Relaxed structures: R-3m SrZrN2(10-14) on Cmcm SnSe(010)

4 cells of SrZrN2(10-14) on 5 of SnSe(010), with [04-4-1] along [10-2]; the film is strained by −0.7% and −5.0% in the plane and +1.6% along its normal. The learned potential PET-MAD placed the film on the substrate, for up to three pairs of terminations. DFT then relaxed up to 6 Å on each side of the interface, with the rest of the substrate held and the rest of the film rigid, and the same atoms of each slab alone.

The interface (80 N, 40 Se, 40 Sn, 40 Sr and 40 Zr atoms), relaxed in r2SCAN+rVV10:
240
Lattice="-8.4568 4.2553 0 -4.2284 -8.5105 0 0 0 60.48" pbc="T T F"
Sn -11.764 -4.422 7.012
Sn -7.536 -4.422 7.012
Sn -3.308 -4.422 7.012
Sn -7.536 -0.167 7.012
Sn -3.308 -0.167 7.012
Se -5.265 -6.454 7.258
Se -9.493 -2.199 7.258
Se -5.265 -2.199 7.258
Se -9.493 2.057 7.258
Se -5.265 2.057 7.258
Se -11.612 -4.332 9.712
Se -7.384 -4.332 9.712
Se -3.156 -4.332 9.712
Se -7.384 -0.076 9.712
Se -3.156 -0.076 9.712
Sn -5.438 -6.571 9.96
Sn -9.666 -2.316 9.96
Sn -5.438 -2.316 9.96
Sn -1.209 -2.316 9.96
Sn -5.438 1.939 9.96
Sn -7.4 -6.383 12.948
Sn -3.171 -6.383 12.948
Sn -7.4 -2.128 12.948
Sn -3.171 -2.128 12.948
Sn -7.4 2.128 12.948
Se -9.514 -4.255 13.195
Se -5.285 -4.255 13.195
Se -9.514 0 13.195
Se -5.285 0 13.195
Se -1.057 0 13.195
Se -7.4 -6.383 15.654
Se -3.171 -6.383 15.654
Se -7.4 -2.128 15.654
Se -3.171 -2.128 15.654
Se -7.4 2.128 15.654
Sn -9.514 -4.255 15.9
Sn -5.285 -4.255 15.9
Sn -9.514 0 15.9
Sn -5.285 0 15.9
Sn -1.057 0 15.9
Sn -11.628 -4.255 18.817
Sn -7.4 -4.255 18.817
Sn -3.171 -4.255 18.817
Sn -7.4 0 18.817
Sn -3.171 0 18.817
Se -5.285 -6.383 19.063
Se -9.514 -2.128 19.063
Se -5.285 -2.128 19.063
Se -1.057 -2.128 19.063
Se -5.286 2.128 19.063
Se -11.628 -4.255 21.523
Se -7.4 -4.255 21.523
Se -3.171 -4.255 21.523
Se -7.4 0 21.523
Se -3.171 0 21.523
Sn -5.285 -6.383 21.769
Sn -9.514 -2.128 21.769
Sn -5.285 -2.128 21.769
Sn -1.057 -2.128 21.769
Sn -5.286 2.128 21.769
Sn -7.274 -1.864 24.677
Sn -2.916 -1.723 24.67
Sn -7.171 -6.111 24.815
Sn -3.073 -6.146 24.829
Se -9.334 0.129 24.835
Se -5.096 0.116 24.813
Se -0.908 0.165 24.793
Sn -7.297 2.584 24.791
Se -5.132 -4.143 25.038
Se -9.362 -4.096 25.1
Se -7.227 -1.949 27.42
Sn -5.113 0.186 27.423
Sn -9.439 0.265 27.449
Se -3.05 -2.078 27.492
Se -7.203 -6.276 27.556
Se -11.42 -1.96 27.579
Se -7.19 2.253 27.598
Sn -5.328 -3.944 27.699
Sn -9.541 -4.023 27.848
Sn -1.133 -0.136 28.286
Sr -6.868 0.066 30.313
Sr -4.673 -6.178 30.375
N -1.446 -0.16 30.385
Sr -3.707 1.2 30.448
Sr -9.992 -1.002 30.484
N -10.966 -3.37 30.849
N -4.643 -1.228 30.835
N -7.806 -2.295 30.876
Zr -2.664 -2.117 31.011
Zr -7.75 3.238 31.038
N -6.863 -5.07 31.141
Zr -8.899 -4.148 31.096
N -3.684 -3.981 31.113
Zr -5.791 -3.082 31.085
N -8.996 1.323 31.116
N -5.824 2.371 31.115
N -2.577 -2.053 33.1
N -7.861 3.25 33.111
N -8.905 -4.209 33.181
N -5.745 -3.146 33.168
Sr -1.588 0.297 33.212
Zr -6.84 -5.139 33.339
Zr -3.675 -4.081 33.348
Sr -11.099 -2.916 33.319
Sr -7.931 -1.83 33.338
Sr -4.775 -0.783 33.303
Zr -8.962 1.245 33.285
Zr -5.781 2.291 33.357
N -4.807 -5.936 33.559
N -10.112 -0.607 33.556
N -6.934 0.466 33.583
N -3.756 1.503 33.552
N -6.857 -5.096 35.625
N -3.686 -4.032 35.625
N -8.972 1.287 35.625
N -5.8 2.35 35.625
Zr -4.81 -5.962 35.816
Sr -9.036 -3.834 35.815
Sr -5.865 -2.77 35.815
Sr -2.693 -1.706 35.815
Zr -10.095 -0.643 35.816
Zr -6.924 0.421 35.816
Zr -3.752 1.484 35.816
Sr -7.979 3.613 35.815
N -11.212 -2.57 36.01
N -8.041 -1.507 36.01
N -4.869 -0.443 36.01
N -1.698 0.621 36.01
N -4.792 -6.012 38.102
N -10.078 -0.693 38.102
N -6.906 0.371 38.102
N -3.735 1.435 38.102
Sr -6.971 -4.749 38.293
Sr -3.8 -3.685 38.293
Zr -11.201 -2.623 38.293
Zr -8.03 -1.559 38.293
Zr -4.859 -0.495 38.293
Zr -1.687 0.569 38.293
Sr -9.085 1.634 38.293
Sr -5.914 2.698 38.293
N -9.147 -3.486 38.487
N -5.976 -2.422 38.487
N -2.804 -1.358 38.487
N -8.09 3.961 38.487
N -11.184 -2.672 40.58
N -8.013 -1.608 40.58
N -4.841 -0.544 40.58
N -1.67 0.519 40.58
Sr -4.906 -5.665 40.77
Zr -9.136 -3.538 40.77
Zr -5.965 -2.474 40.77
Zr -2.794 -1.41 40.77
Sr -10.191 -0.346 40.77
Sr -7.02 0.718 40.77
Sr -3.849 1.782 40.77
Zr -8.079 3.909 40.77
N -10.253 -5.465 40.964
N -7.082 -4.402 40.964
N -3.91 -3.338 40.964
N -9.196 1.981 40.964
N -9.119 -3.588 43.057
N -5.948 -2.524 43.057
N -2.776 -1.46 43.057
N -8.062 3.859 43.057
Zr -7.071 -4.454 43.248
Zr -3.9 -3.39 43.248
Sr -11.298 -2.325 43.248
Sr -8.126 -1.261 43.248
Sr -4.955 -0.197 43.248
Sr -1.784 0.866 43.248
Zr -9.185 1.929 43.248
Zr -6.014 2.993 43.248
N -8.188 -6.381 43.442
N -5.017 -5.317 43.442
N -10.302 0.002 43.442
N -7.131 1.066 43.442
N -7.054 -4.503 45.534
N -3.882 -3.44 45.534
N -9.168 1.88 45.534
N -5.997 2.943 45.534
Zr -8.177 -6.433 45.725
Zr -5.006 -5.369 45.725
Sr -12.404 -4.304 45.725
Sr -9.232 -3.241 45.725
Sr -6.061 -2.177 45.725
Sr -2.89 -1.113 45.725
Zr -10.291 -0.05 45.725
Zr -7.12 1.014 45.725
N -6.123 -7.297 45.919
N -11.408 -1.977 45.919
N -8.237 -0.914 45.919
N -5.066 0.15 45.919
N -8.16 -6.483 48.012
N -4.989 -5.419 48.012
N -10.274 -0.1 48.012
N -7.103 0.964 48.012
Zr -6.112 -7.349 48.203
Sr -10.339 -5.22 48.202
Sr -7.167 -4.156 48.202
Sr -3.996 -3.092 48.202
Zr -11.398 -2.03 48.203
Zr -8.226 -0.966 48.203
Zr -5.055 0.098 48.203
Sr -9.282 2.227 48.202
N -12.514 -3.957 48.397
N -9.343 -2.893 48.397
N -6.172 -1.829 48.397
N -3.001 -0.766 48.397
N -6.102 -7.373 50.464
N -11.387 -2.054 50.464
N -8.216 -0.99 50.464
N -5.045 0.074 50.464
Zr -4.078 -8.168 50.688
Sr -8.274 -6.132 50.67
Sr -5.103 -5.069 50.67
Zr -9.364 -2.849 50.688
Zr -6.192 -1.785 50.688
Zr -3.021 -0.721 50.688
Sr -10.388 0.25 50.67
Sr -7.217 1.314 50.67
N -10.46 -4.849 50.855
N -7.289 -3.785 50.855
N -4.118 -2.721 50.855
N -0.947 -1.658 50.855
Zr -10.441 -4.922 52.933
N -12.5 -4.006 52.909
Zr -7.269 -3.858 52.933
N -9.329 -2.943 52.909
Zr -4.098 -2.794 52.933
N -6.158 -1.879 52.909
Zr -0.927 -1.73 52.933
N -2.986 -0.815 52.909
N -8.402 -5.73 53.173
N -5.231 -4.666 53.173
N -2.059 -3.603 53.173
N -7.345 1.716 53.173
Sr -6.207 -7.038 53.488
Sr -3.036 -5.974 53.488
Sr -8.322 -0.655 53.488
Sr -5.15 0.408 53.488

The strained slab of R-3m SrZrN2(10-14) alone (80 N, 40 Sr and 40 Zr atoms), relaxed in r2SCAN+rVV10:
160
Lattice="-8.4568 4.2553 0 -4.2284 -8.5105 0 0 0 36" pbc="T T F"
Sr -4.693 -6.257 6.52
Sr -9.978 -0.939 6.519
Sr -6.807 0.126 6.521
Sr -3.636 1.189 6.52
N -10.955 -3.317 6.823
N -7.784 -2.254 6.823
N -4.613 -1.19 6.823
N -1.441 -0.126 6.823
N -6.857 -5.042 7.093
Zr -8.921 -4.125 7.07
N -3.686 -3.978 7.093
Zr -5.75 -3.06 7.07
Zr -2.579 -1.997 7.07
N -8.971 1.341 7.093
N -5.8 2.405 7.093
Zr -7.864 3.322 7.07
N -8.9 -4.19 9.146
N -5.729 -3.126 9.146
N -2.557 -2.062 9.146
N -7.843 3.257 9.146
Zr -6.83 -5.127 9.317
Zr -3.658 -4.064 9.317
Sr -11.089 -2.899 9.326
Sr -7.918 -1.835 9.325
Sr -4.746 -0.772 9.326
Sr -1.575 0.292 9.325
Zr -8.944 1.255 9.317
Zr -5.773 2.319 9.317
N -4.802 -5.918 9.538
N -10.087 -0.599 9.539
N -6.916 0.465 9.538
N -3.745 1.529 9.539
N -6.843 -5.082 11.618
N -3.672 -4.019 11.618
N -8.957 1.301 11.618
N -5.786 2.364 11.618
Zr -4.795 -5.948 11.809
Sr -9.022 -3.82 11.809
Sr -5.851 -2.756 11.809
Sr -2.679 -1.692 11.809
Zr -10.081 -0.629 11.809
Zr -6.91 0.435 11.809
Zr -3.738 1.498 11.809
Sr -7.965 3.627 11.809
N -11.198 -2.557 12.003
N -8.026 -1.493 12.003
N -4.855 -0.429 12.003
N -1.684 0.635 12.003
N -4.778 -5.998 14.096
N -10.063 -0.679 14.096
N -6.892 0.385 14.096
N -3.721 1.449 14.096
Sr -6.957 -4.735 14.286
Sr -3.785 -3.671 14.286
Zr -11.187 -2.609 14.286
Zr -8.016 -1.545 14.286
Zr -4.844 -0.481 14.286
Zr -1.673 0.583 14.286
Sr -9.071 1.648 14.286
Sr -5.9 2.711 14.286
N -9.133 -3.472 14.48
N -5.961 -2.408 14.48
N -2.79 -1.345 14.48
N -8.075 3.975 14.48
N -11.17 -2.658 16.573
N -7.998 -1.594 16.573
N -4.827 -0.531 16.573
N -1.656 0.533 16.573
Sr -4.892 -5.651 16.764
Zr -9.122 -3.524 16.764
Zr -5.951 -2.46 16.764
Zr -2.779 -1.397 16.764
Sr -10.177 -0.332 16.764
Sr -7.006 0.732 16.764
Sr -3.834 1.796 16.764
Zr -8.065 3.922 16.764
N -10.239 -5.452 16.958
N -7.067 -4.388 16.958
N -3.896 -3.324 16.958
N -9.182 1.995 16.958
N -9.104 -3.574 19.05
N -5.933 -2.51 19.05
N -2.762 -1.446 19.05
N -8.047 3.873 19.05
Zr -7.057 -4.44 19.241
Zr -3.886 -3.376 19.241
Sr -11.283 -2.311 19.241
Sr -8.112 -1.247 19.241
Sr -4.941 -0.184 19.241
Sr -1.769 0.88 19.241
Zr -9.171 1.943 19.241
Zr -6 3.007 19.241
N -8.174 -6.367 19.435
N -5.002 -5.303 19.435
N -10.288 0.016 19.435
N -7.117 1.08 19.435
N -7.039 -4.489 21.528
N -3.868 -3.426 21.528
N -9.154 1.893 21.528
N -5.982 2.957 21.528
Zr -8.163 -6.419 21.719
Zr -4.992 -5.355 21.719
Sr -12.389 -4.291 21.718
Sr -9.218 -3.227 21.718
Sr -6.047 -2.163 21.718
Sr -2.876 -1.099 21.718
Zr -10.277 -0.036 21.719
Zr -7.106 1.028 21.719
N -6.109 -7.283 21.913
N -11.394 -1.964 21.913
N -8.223 -0.9 21.913
N -5.051 0.164 21.913
N -8.146 -6.469 24.005
N -4.974 -5.405 24.005
N -10.26 -0.086 24.005
N -7.089 0.978 24.005
Zr -6.098 -7.335 24.196
Sr -10.324 -5.206 24.196
Sr -7.153 -4.142 24.196
Sr -3.982 -3.079 24.196
Zr -11.383 -2.016 24.196
Zr -8.212 -0.952 24.196
Zr -5.041 0.112 24.196
Sr -9.267 2.241 24.196
N -12.5 -3.943 24.39
N -9.329 -2.879 24.39
N -6.158 -1.815 24.39
N -2.986 -0.752 24.39
N -6.087 -7.359 26.457
N -11.373 -2.04 26.457
N -8.202 -0.976 26.457
N -5.03 0.088 26.457
Zr -4.064 -8.154 26.681
Sr -8.26 -6.118 26.663
Sr -5.089 -5.055 26.663
Zr -9.349 -2.835 26.681
Zr -6.178 -1.771 26.681
Zr -3.007 -0.707 26.681
Sr -10.374 0.264 26.663
Sr -7.203 1.328 26.663
N -10.446 -4.835 26.849
N -7.275 -3.771 26.849
N -4.104 -2.708 26.849
N -0.932 -1.644 26.849
Zr -10.427 -4.908 28.926
N -12.486 -3.993 28.902
Zr -7.255 -3.844 28.926
N -9.315 -2.929 28.902
Zr -4.084 -2.78 28.926
N -6.143 -1.865 28.902
Zr -0.913 -1.717 28.926
N -2.972 -0.801 28.902
N -8.388 -5.716 29.166
N -5.216 -4.653 29.166
N -2.045 -3.589 29.166
N -7.331 1.73 29.166
Sr -6.193 -7.024 29.482
Sr -3.022 -5.961 29.482
Sr -8.307 -0.642 29.482
Sr -5.136 0.422 29.482
